Relaxed point defects in RuMg5Cs6Br18 (P-31m)

Each is one defect in a periodic cell, named by the atoms that it adds and removes. Nearby atoms may have rearranged, and its site needn't be the most stable one. Unless it was free, the lattice is the bulk crystal's, which may come from another functional.

Mg in place of one Br atom (Br35Cs12Mg11Ru2, charge -1), loosely relaxed in r2SCAN+rVV10:
60
Lattice="0 0 12.7747 13.0393 0 0 6.5196 11.2923 0" pbc="T T T"
Ru 0.408 0 0.443
Cs 8.845 0 1.38
Br 15.14 7.511 1.549
Br 11.997 1.839 1.567
Br 5.471 1.936 1.561
Br 8.623 3.779 1.551
Cs 15.126 3.768 1.568
Br 5.415 5.594 1.583
Br 11.936 5.697 1.581
Cs 8.602 7.522 1.568
Br 11.989 9.356 1.556
Br 5.477 9.455 1.568
Mg 9.102 11.289 1.584
Mg 0.119 0.001 3.18
Mg 6.524 3.768 3.162
Mg 13.041 7.525 3.16
Cs 10.934 3.695 4.74
Cs 4.414 7.601 4.741
Br 14.121 9.357 4.749
Br 7.603 1.937 4.753
Br 4.423 3.776 4.772
Br 7.615 5.606 4.753
Br 14.133 5.687 4.751
Br 10.94 7.518 4.768
Br 17.577 11.288 4.881
Cs 4.374 0.001 5.047
Br 1.102 1.808 4.961
Br 7.617 9.488 4.964
Ru 0.049 0.004 6.448
Mg 6.548 3.784 6.354
Mg 13.065 7.51 6.351
Cs 8.743 0 7.826
Br 12.057 1.824 7.932
Br 5.46 5.62 7.939
Br 11.978 5.673 7.935
Br 5.541 9.47 7.926
Br 5.47 1.95 7.956
Cs 2.159 3.731 7.999
Br 8.64 3.779 7.975
Br 15.158 7.515 7.972
Cs 8.678 7.563 8
Br 11.99 9.343 7.954
Br 8.578 11.291 8.041
Mg 6.494 3.807 9.559
Mg 13.013 7.485 9.556
Mg 12.927 -0.001 9.759
Br 10.644 0.001 10.927
Cs 4.284 -0.001 10.981
Br 7.485 1.957 11.148
Br 4.353 3.816 11.138
Br 10.871 7.474 11.135
Br 14.003 9.335 11.145
Cs 10.873 3.623 11.216
Br 7.547 5.629 11.156
Br 14.068 5.662 11.153
Cs 17.391 7.667 11.216
Br 14.041 1.764 11.386
Br 7.521 9.528 11.386
Mg 6.474 3.79 12.742
Mg 12.992 7.5 12.739

Mg in place of one Br atom (Br35Cs12Mg11Ru2, charge +2, atomic moments summing to 1 μB), relaxed in r2SCAN+rVV10:
60
Lattice="0 0 12.7747 13.0393 0 0 6.5196 11.2923 0" pbc="T T T"
Ru 6.836 11.284 0.407
Mg 2.9 0.007 1.131
Cs 8.714 0.002 1.525
Br 4.799 1.776 1.455
Br 8.376 3.583 1.526
Br 5.3 5.518 1.543
Br 11.818 5.775 1.542
Br 14.894 7.71 1.525
Br 11.314 9.518 1.454
Cs 15.049 4.06 1.649
Cs 8.535 7.226 1.646
Br 12.13 1.802 1.683
Br 5.622 9.486 1.682
Mg 6.423 3.817 3.22
Mg 12.94 7.478 3.218
Mg 13 0.005 3.37
Br 7.516 1.919 4.673
Br 7.572 5.611 4.739
Br 14.09 5.682 4.738
Br 14.034 9.375 4.671
Br 4.367 3.775 4.762
Br 10.886 7.518 4.761
Br 1.135 1.766 4.893
Cs 10.886 3.7 4.902
Cs 17.404 7.591 4.906
Br 7.651 9.53 4.889
Cs 4.405 0.001 5.083
Br 11.017 -0.001 5.053
Mg 6.552 3.775 6.338
Mg 13.071 7.519 6.337
Ru 0.128 0.001 6.487
Br 5.515 1.954 7.906
Br 8.684 3.746 7.934
Cs 2.227 3.797 7.892
Br 5.512 5.633 7.91
Br 12.032 5.66 7.909
Cs 8.745 7.498 7.893
Br 15.204 7.546 7.933
Br 12.034 9.339 7.905
Cs 8.837 0.001 8.024
Br 5.661 9.507 8.049
Br 2.151 -0.001 8.057
Br 12.181 1.785 8.053
Mg 6.548 3.809 9.5
Mg 13.067 7.484 9.499
Mg 6.638 11.29 9.76
Cs 11.103 11.29 10.684
Br 4.358 3.789 11.029
Br 10.877 7.503 11.028
Cs 10.858 3.715 11.095
Br 7.555 5.641 11.14
Br 14.073 5.65 11.139
Cs 17.379 7.579 11.093
Br 7.533 1.947 11.154
Br 14.053 9.345 11.154
Br 11.071 0.006 11.27
Br 7.866 9.583 11.649
Br 1.36 1.692 11.663
Mg 6.38 3.808 12.63
Mg 12.897 7.485 12.629

Mg in place of one Br atom (Br35Cs12Mg11Ru2, charge -2, atomic moments summing to 0.6 μB), relaxed in r2SCAN+rVV10:
60
Lattice="0 0 12.7747 13.0393 0 0 6.5196 11.2923 0" pbc="T T T"
Mg 6.471 3.791 0.026
Mg 12.989 7.501 0.022
Ru 0.218 0 0.433
Cs 8.775 -0.001 1.117
Cs 15.13 3.78 1.54
Cs 8.609 7.511 1.54
Br 11.949 1.851 1.612
Br 8.577 3.776 1.633
Br 5.401 5.648 1.587
Br 11.921 5.644 1.583
Br 15.095 7.516 1.628
Br 11.918 9.302 1.646
Br 18.468 9.442 1.613
Br 5.401 1.99 1.651
Mg 2.107 -0.001 2.105
Mg 6.449 3.864 3.233
Mg 12.968 7.428 3.229
Mg 12.377 0.001 3.549
Br 9.987 0.002 4.304
Br 1.525 1.799 4.513
Br 8.047 9.493 4.512
Cs 10.938 3.522 4.774
Br 14.112 5.591 4.781
Br 7.591 5.702 4.784
Cs 17.459 7.773 4.774
Br 13.939 9.21 4.845
Br 7.419 2.084 4.851
Br 4.388 4.01 4.857
Br 10.909 7.28 4.853
Cs 4.429 0.002 5.252
Ru 0.411 -0.001 5.87
Mg 6.525 3.923 6.424
Mg 13.046 7.371 6.42
Br 12.308 1.71 7.506
Br 5.79 9.579 7.507
Cs 8.902 -0.001 7.684
Cs 2.232 3.612 7.886
Cs 8.754 7.68 7.886
Br 5.542 2.038 8.033
Br 8.691 3.85 8.009
Br 15.212 7.444 8.005
Br 12.062 9.254 8.029
Br 12.045 5.572 8.053
Br 5.525 5.721 8.056
Br 2.449 -0.001 8.432
Mg 0.094 -0.001 9.474
Mg 6.556 3.854 9.608
Mg 13.076 7.439 9.604
Br 10.808 0 10.669
Br 7.533 1.979 11.183
Cs 10.898 3.622 11.195
Br 4.39 3.832 11.172
Br 7.596 5.631 11.231
Br 14.115 5.661 11.227
Br 10.909 7.46 11.168
Cs 17.417 7.67 11.195
Br 14.051 9.314 11.18
Cs 4.243 0.001 11.415
Br 14.03 1.756 11.435
Br 7.511 9.536 11.435

Mg in place of one Cs atom (Br36Cs11Mg11Ru2, charge +1), relaxed in r2SCAN+rVV10:
60
Lattice="0 0 12.7747 13.0393 0 0 6.5196 11.2923 0" pbc="T T T"
Mg 6.488 3.732 0.043
Br 2.059 0.023 1.473
Br 12.008 1.852 1.463
Cs 8.668 7.556 1.493
Br 15.189 7.571 1.528
Cs 8.677 0.052 1.616
Br 5.453 1.944 1.634
Cs 2.203 3.75 1.605
Br 8.644 3.789 1.613
Br 5.47 5.627 1.619
Br 11.954 5.769 1.638
Br 11.987 9.396 1.561
Br 5.522 9.548 1.582
Mg 13.068 0.141 3.119
Mg 13.128 7.629 3.112
Mg 6.516 3.763 3.226
Br 14.016 5.72 4.732
Br 1.104 1.777 4.849
Br 7.58 1.93 4.807
Cs 10.841 3.71 4.763
Br 4.399 3.776 4.806
Br 7.601 5.629 4.835
Cs 4.368 7.502 4.756
Br 10.851 7.736 4.821
Br 14.118 9.38 4.775
Br 7.765 9.506 4.938
Br 17.598 11.236 4.866
Mg 10.075 9.863 6.039
Mg 13.136 7.535 6.348
Mg 6.502 3.741 6.39
Ru 6.617 11.281 6.374
Br 11.889 9.479 7.828
Br 8.763 11.268 7.766
Cs 8.721 0.052 7.926
Br 12.073 1.763 7.876
Cs 2.192 3.765 7.923
Br 11.951 5.765 7.908
Br 5.569 9.486 7.885
Br 5.452 1.923 8.003
Br 8.636 3.734 8.023
Br 5.424 5.586 8.018
Br 15.135 7.573 7.993
Cs 8.548 7.33 8.264
Mg 6.48 3.719 9.607
Mg 13.053 7.412 9.605
Mg 19.408 11.26 9.63
Br 10.9 7.541 11.115
Br 14.033 9.348 11.069
Br 14.048 1.749 11.155
Br 7.567 1.91 11.201
Cs 10.834 3.728 11.24
Br 4.365 3.758 11.2
Br 7.544 5.574 11.218
Br 14.051 5.639 11.2
Br 7.532 9.507 11.226
Cs 4.326 0.043 11.287
Cs 17.37 7.518 11.254
Br 17.412 11.256 11.285
Ru 13.022 0.01 12.751
Mg 13.012 7.556 12.755

Ru in place of one Br atom (Br35Cs12Mg10Ru3, charge +1, atomic moments summing to 3.6 μB), loosely relaxed in r2SCAN+rVV10:
60
Lattice="0 0 12.7747 13.0393 0 0 6.5196 11.2923 0" pbc="T T T"
Ru 0.252 0.001 0.301
Ru 2.342 0.022 1.271
Br 5.115 1.852 1.518
Br 8.467 3.624 1.541
Br 5.356 5.561 1.544
Br 11.874 5.728 1.541
Br 14.99 7.663 1.538
Br 11.648 9.435 1.515
Cs 15.153 11.289 1.535
Br 12.107 1.804 1.648
Cs 15.109 3.989 1.626
Cs 8.592 7.311 1.626
Br 5.59 9.491 1.649
Mg 12.906 7.577 3.149
Mg 6.386 3.714 3.153
Mg 0.077 0.003 3.32
Br 7.522 1.905 4.71
Br 7.542 5.576 4.705
Br 14.06 5.716 4.703
Br 14.043 9.386 4.708
Br 4.345 3.767 4.776
Br 10.865 7.526 4.773
Br 1.132 1.776 4.945
Cs 10.868 3.719 4.851
Cs 17.389 7.574 4.852
Br 7.652 9.52 4.942
Cs 4.365 -0.001 4.964
Br 11.05 0.001 4.999
Mg 6.527 3.768 6.328
Mg 13.045 7.523 6.325
Ru 0.103 0.001 6.488
Br 5.488 1.941 7.92
Br 8.661 3.743 7.928
Cs 2.205 3.795 7.931
Br 5.496 5.624 7.922
Br 12.014 5.668 7.919
Cs 8.725 7.497 7.929
Br 15.18 7.548 7.926
Br 12.008 9.351 7.918
Br 2.14 0 8.045
Cs 8.793 -0.001 7.995
Br 12.137 1.795 8.031
Br 5.617 9.496 8.029
Mg 6.531 3.788 9.518
Mg 13.05 7.503 9.515
Mg 6.606 11.291 9.713
Cs 11.006 11.29 10.878
Br 7.546 1.928 11.135
Cs 10.859 3.733 11.143
Br 4.357 3.769 11.06
Br 10.876 7.523 11.058
Cs 17.38 7.558 11.142
Br 14.068 9.36 11.132
Br 7.543 5.601 11.156
Br 14.062 5.689 11.153
Br 11.067 0 11.32
Br 1.21 1.763 11.521
Br 7.727 9.531 11.519
Mg 6.39 3.734 12.695
Mg 12.91 7.556 12.693

Ru in place of one Br atom (Br35Cs12Mg10Ru3, charge +3), loosely relaxed in r2SCAN+rVV10:
60
Lattice="0 0 12.7747 13.0393 0 0 6.5196 11.2923 0" pbc="T T T"
Ru 7.084 11.29 0.218
Ru 8.89 11.287 1.188
Br 11.843 5.917 1.537
Br 14.923 7.807 1.542
Br 10.608 9.591 1.55
Br 4.062 1.704 1.595
Br 12.426 1.75 1.626
Br 8.412 3.494 1.561
Cs 14.984 4.262 1.552
Br 5.325 5.377 1.557
Cs 8.465 7.042 1.588
Br 5.897 9.544 1.625
Cs 8.985 0.004 1.672
Mg 6.537 3.878 3.319
Mg 13.052 7.417 3.301
Mg 0.162 -0.001 3.462
Br 7.538 1.911 4.703
Br 14.059 9.38 4.689
Br 4.418 3.77 4.773
Br 7.63 5.631 4.807
Br 14.145 5.659 4.784
Br 10.934 7.52 4.756
Br 17.577 11.286 4.933
Cs 4.399 -0.001 5.03
Br 1.152 1.797 4.981
Cs 10.9 3.737 4.955
Cs 4.38 7.551 4.957
Br 7.666 9.492 4.982
Mg 6.535 3.744 6.389
Mg 13.055 7.546 6.371
Ru 0.101 0.001 6.467
Br 5.487 1.918 7.947
Br 8.679 3.715 7.949
Cs 2.248 3.801 7.94
Br 12.027 5.682 7.938
Cs 8.766 7.49 7.941
Br 15.198 7.573 7.934
Br 12.004 9.372 7.931
Cs 8.74 0 7.953
Br 12.093 1.78 7.984
Br 5.508 5.609 7.956
Br 5.576 9.508 7.982
Br 8.652 11.287 8.004
Mg 6.547 3.743 9.507
Mg 13.066 7.55 9.488
Mg 6.597 11.29 9.606
Cs 4.501 0.001 10.853
Cs 10.881 3.749 11.02
Cs 4.359 7.544 11.022
Br 4.424 3.749 11.117
Br 7.626 5.645 11.099
Br 14.142 5.653 11.081
Br 10.941 7.541 11.091
Br 7.572 1.918 11.186
Br 14.088 9.378 11.167
Br 1.247 1.769 11.335
Br 7.77 9.523 11.334
Br 11.212 0.004 11.416
Mg 6.54 3.869 12.578
Mg 13.051 7.431 12.56

Ru in place of one Br atom (Br35Cs12Mg10Ru3, charge -1, atomic moments summing to 3.6 μB), relaxed in r2SCAN+rVV10:
60
Lattice="0 0 12.7747 13.0393 0 0 6.5196 11.2923 0" pbc="T T T"
Ru 0.333 0.013 0.206
Ru 2.258 0.034 1.301
Cs 15.095 3.72 1.537
Br 5.358 1.873 1.603
Br 11.976 1.902 1.637
Br 8.567 3.715 1.587
Br 5.399 5.548 1.593
Br 11.91 5.737 1.586
Br 15.099 7.544 1.583
Cs 8.591 7.598 1.55
Br 11.912 9.409 1.601
Cs 15.356 11.28 1.556
Br 5.458 9.38 1.657
Mg 6.792 11.289 3.14
Mg 6.473 3.731 3.194
Mg 13.002 7.546 3.189
Cs 10.917 3.685 4.748
Br 7.564 1.904 4.779
Br 4.394 3.774 4.808
Br 7.594 5.577 4.761
Br 14.107 5.7 4.761
Br 10.917 7.517 4.802
Cs 4.405 7.598 4.755
Br 14.097 9.371 4.775
Cs 10.819 11.289 4.847
Br 17.587 11.29 4.87
Br 1.102 1.822 4.963
Br 7.626 9.465 4.965
Mg 6.535 3.769 6.379
Mg 13.055 7.517 6.376
Ru 6.576 11.29 6.417
Br 12 1.796 7.883
Br 5.489 9.495 7.896
Br 8.641 11.291 7.934
Br 5.473 1.932 7.975
Cs 2.159 3.739 8.004
Br 8.651 3.761 7.987
Br 5.477 5.608 7.979
Br 11.989 5.689 7.979
Br 15.172 7.525 7.983
Cs 8.682 7.558 8.015
Br 11.998 9.364 7.968
Cs 15.304 11.289 7.976
Mg 0.014 0.01 9.599
Mg 6.522 3.769 9.578
Mg 13.042 7.529 9.574
Cs 4.276 0.007 11.057
Br 14.121 1.908 11.081
Br 7.605 9.42 11.116
Br 10.969 0.004 11.184
Br 7.529 1.906 11.18
Br 4.384 3.787 11.153
Br 7.582 5.572 11.198
Br 14.096 5.724 11.189
Br 10.906 7.52 11.152
Br 14.061 9.385 11.176
Cs 10.905 3.675 11.251
Cs 17.435 7.624 11.258
Mg 6.46 3.731 12.769
Mg 12.988 7.558 12.765

Ru in place of one Br atom (Br35Cs12Mg10Ru3, charge -3), relaxed in r2SCAN+rVV10:
60
Lattice="0 0 12.7747 13.0393 0 0 6.5196 11.2923 0" pbc="T T T"
Mg 6.485 3.717 -0.001
Ru 0.236 -0.001 0.918
Br 11.886 2.094 1.448
Br 5.367 9.195 1.446
Cs 2.054 3.548 1.456
Cs 8.575 7.743 1.457
Ru 8.791 11.291 1.507
Cs 15.485 11.29 1.531
Br 5.426 1.861 1.604
Br 8.573 3.768 1.597
Br 5.373 5.51 1.587
Br 11.887 5.782 1.582
Br 15.09 7.518 1.592
Br 11.947 9.432 1.6
Mg 6.476 3.734 3.183
Mg 12.994 7.557 3.179
Mg 0.444 0 3.449
Br 10.958 -0.001 4.648
Cs 10.931 3.623 4.712
Cs 17.452 7.667 4.71
Br 7.557 1.916 4.785
Br 4.401 3.789 4.809
Br 7.587 5.571 4.759
Br 14.101 5.718 4.755
Br 10.919 7.506 4.804
Br 14.078 9.374 4.78
Cs 4.214 0.001 4.877
Br 14.132 1.939 5.091
Br 7.613 9.355 5.093
Mg 6.535 3.772 6.377
Mg 13.053 7.521 6.373
Ru 0.022 0 6.487
Cs 8.835 0 7.944
Br 11.919 1.851 7.866
Br 18.439 9.441 7.867
Br 2.297 0.001 8.015
Br 5.521 1.938 7.975
Cs 2.159 3.684 8
Br 8.662 3.792 7.974
Br 5.487 5.601 7.984
Br 12.002 5.695 7.98
Br 15.18 7.5 7.969
Cs 8.68 7.611 8
Br 12.043 9.358 7.971
Mg 0.053 0.001 9.558
Mg 6.545 3.755 9.582
Mg 13.063 7.539 9.578
Br 14.121 1.978 10.923
Br 7.601 9.318 10.924
Br 10.9 0.001 11.043
Cs 10.943 3.63 11.13
Br 4.412 3.786 11.149
Br 10.93 7.511 11.144
Cs 4.424 7.662 11.127
Cs 4.044 0.002 11.216
Br 7.543 1.895 11.177
Br 7.607 5.543 11.194
Br 14.123 5.75 11.189
Br 14.064 9.397 11.173
Mg 13.003 7.576 12.77

Ru in place of one Br atom (Br35Cs12Mg10Ru3, charge +2, atomic moments summing to 2.7 μB), relaxed in r2SCAN+rVV10:
60
Lattice="0 0 12.7747 13.0393 0 0 6.5196 11.2923 0" pbc="T T T"
Ru 0.56 0.004 0.287
Ru 9.122 11.259 1.265
Cs 15.391 11.29 1.541
Br 4.463 1.687 1.562
Br 12.334 1.761 1.599
Br 8.407 3.554 1.57
Cs 15.068 4.102 1.591
Br 5.343 5.487 1.585
Br 11.856 5.794 1.574
Cs 8.563 7.206 1.605
Br 14.919 7.74 1.56
Br 5.81 9.535 1.594
Br 11.063 9.576 1.559
Mg 6.505 3.877 3.306
Mg 13.006 7.427 3.29
Mg 0.105 0.001 3.39
Br 7.535 1.926 4.713
Br 14.05 9.369 4.706
Br 4.412 3.798 4.798
Br 7.63 5.626 4.804
Br 14.144 5.673 4.786
Br 10.924 7.491 4.796
Br 11.029 0 4.888
Br 1.173 1.788 4.897
Cs 10.909 3.72 4.918
Cs 4.384 7.572 4.918
Br 7.692 9.503 4.895
Cs 4.397 0 5.01
Ru 0.09 -0.001 6.401
Mg 6.545 3.763 6.397
Mg 13.064 7.53 6.386
Br 12.116 1.793 7.929
Cs 2.224 3.786 7.94
Cs 8.746 7.51 7.941
Br 5.597 9.497 7.929
Br 2.102 0 7.969
Cs 8.782 -0.001 7.985
Br 5.495 1.933 7.959
Br 8.671 3.742 7.976
Br 5.501 5.623 7.963
Br 12.023 5.669 7.955
Br 15.189 7.55 7.966
Br 12.013 9.36 7.951
Mg 6.527 3.773 9.533
Mg 13.046 7.521 9.526
Mg 0.019 -0.001 9.621
Cs 4.477 0.001 10.843
Cs 10.871 3.699 11.067
Br 4.381 3.807 11.114
Br 7.59 5.648 11.136
Br 14.103 5.654 11.134
Br 10.894 7.486 11.099
Cs 17.384 7.596 11.068
Br 7.505 1.938 11.214
Br 14.023 9.359 11.203
Br 17.505 11.289 11.16
Br 1.22 1.757 11.382
Br 7.752 9.54 11.383
Mg 6.468 3.877 12.628
Mg 12.97 7.431 12.626

Ru in place of one Br atom (Br35Cs12Mg10Ru3, charge -2, atomic moments summing to 0.9 μB), loosely relaxed in r2SCAN+rVV10:
60
Lattice="0 0 12.7747 13.0393 0 0 6.5196 11.2923 0" pbc="T T T"
Ru 6.723 11.291 0.85
Cs 15.107 3.625 1.449
Ru 8.767 11.288 1.447
Cs 8.887 0.001 1.522
Br 11.882 2.082 1.498
Cs 8.587 7.663 1.45
Br 5.361 9.21 1.5
Br 5.423 1.86 1.591
Br 8.575 3.76 1.587
Br 5.382 5.517 1.586
Br 11.898 5.776 1.58
Br 15.09 7.533 1.582
Br 11.939 9.435 1.586
Mg 6.484 3.732 3.18
Mg 13 7.561 3.175
Mg 6.985 11.291 3.389
Cs 10.917 3.697 4.716
Cs 4.396 7.594 4.718
Cs 4.275 0 4.807
Br 11.086 -0.001 4.801
Br 7.581 1.906 4.777
Br 4.405 3.77 4.803
Br 7.595 5.573 4.761
Br 14.111 5.719 4.756
Br 10.922 7.523 4.798
Br 14.098 9.386 4.771
Br 1.114 1.905 5.063
Br 7.633 9.386 5.065
Ru 0.034 -0.001 6.425
Mg 6.537 3.763 6.371
Mg 13.054 7.53 6.365
Br 2.109 0.001 7.915
Br 11.98 1.809 7.87
Br 18.499 9.483 7.872
Cs 8.771 0 7.991
Br 5.483 1.926 7.969
Cs 2.171 3.75 8.022
Br 8.656 3.761 7.973
Br 5.483 5.599 7.975
Br 12.001 5.694 7.971
Cs 8.691 7.543 8.024
Br 15.175 7.531 7.967
Br 12.003 9.368 7.964
Mg 6.532 3.753 9.576
Mg 13.051 7.54 9.571
Mg 0.011 0.001 9.684
Br 14.128 1.955 10.981
Br 7.607 9.34 10.985
Cs 4.165 0.002 11.135
Br 10.891 0.001 11.113
Br 4.407 3.793 11.148
Br 10.925 7.503 11.142
Br 7.527 1.895 11.172
Cs 10.938 3.659 11.167
Br 7.605 5.543 11.184
Br 14.123 5.751 11.179
Cs 4.418 7.634 11.169
Br 14.047 9.399 11.167
Mg 6.482 3.725 12.768
Mg 12.999 7.569 12.763

Ru in place of one Cs atom (Br36Cs11Mg10Ru3, charge +1), relaxed in r2SCAN+rVV10:
60
Lattice="0 0 12.7747 13.0393 0 0 6.5196 11.2923 0" pbc="T T T"
Ru 0.005 -0.001 0.211
Br 5.501 5.633 1.436
Br 12.022 5.658 1.44
Br 5.472 1.944 1.461
Br 8.661 3.749 1.459
Cs 2.235 3.79 1.519
Cs 8.755 7.502 1.519
Br 15.181 7.541 1.463
Br 11.989 9.347 1.466
Br 8.678 11.291 1.605
Cs 8.64 0 1.679
Br 12.157 1.797 1.821
Br 5.639 9.492 1.82
Mg 6.524 3.778 3.049
Mg 13.044 7.514 3.054
Mg 6.807 11.291 3.354
Br 4.369 3.856 4.548
Br 7.593 1.949 4.638
Br 10.889 7.434 4.553
Br 14.112 9.341 4.643
Cs 10.824 3.775 4.73
Br 7.549 5.636 4.701
Br 14.068 5.654 4.705
Cs 17.342 7.513 4.73
Br 17.898 11.29 5.041
Br 1.68 1.608 5.378
Br 8.2 9.683 5.383
Mg 6.385 3.712 6.167
Mg 12.904 7.579 6.173
Ru 3.499 -0.001 6.339
Ru 0.192 0 6.781
Br 5.076 1.725 7.494
Br 11.595 9.569 7.495
Cs 8.514 -0.001 7.771
Br 8.442 3.64 7.849
Br 5.338 5.503 7.869
Br 11.855 5.788 7.874
Br 14.961 7.655 7.854
Br 11.947 1.792 8.075
Cs 15.115 3.886 8.058
Cs 8.596 7.407 8.06
Br 18.468 9.499 8.073
Br 2.163 0 8.352
Mg 6.49 3.862 9.531
Mg 13.01 7.426 9.538
Mg 19.24 11.29 9.848
Br 7.496 1.919 10.976
Br 4.362 3.729 11.029
Br 10.882 7.562 11.033
Br 14.014 9.371 10.98
Br 7.56 5.627 11.09
Br 14.079 5.662 11.096
Cs 10.822 3.755 11.218
Cs 17.34 7.535 11.217
Cs 4.317 0 11.301
Br 13.971 1.756 11.368
Br 7.451 9.533 11.37
Br 17.378 11.291 11.594
Mg 6.507 3.738 12.674
Mg 13.026 7.555 12.68
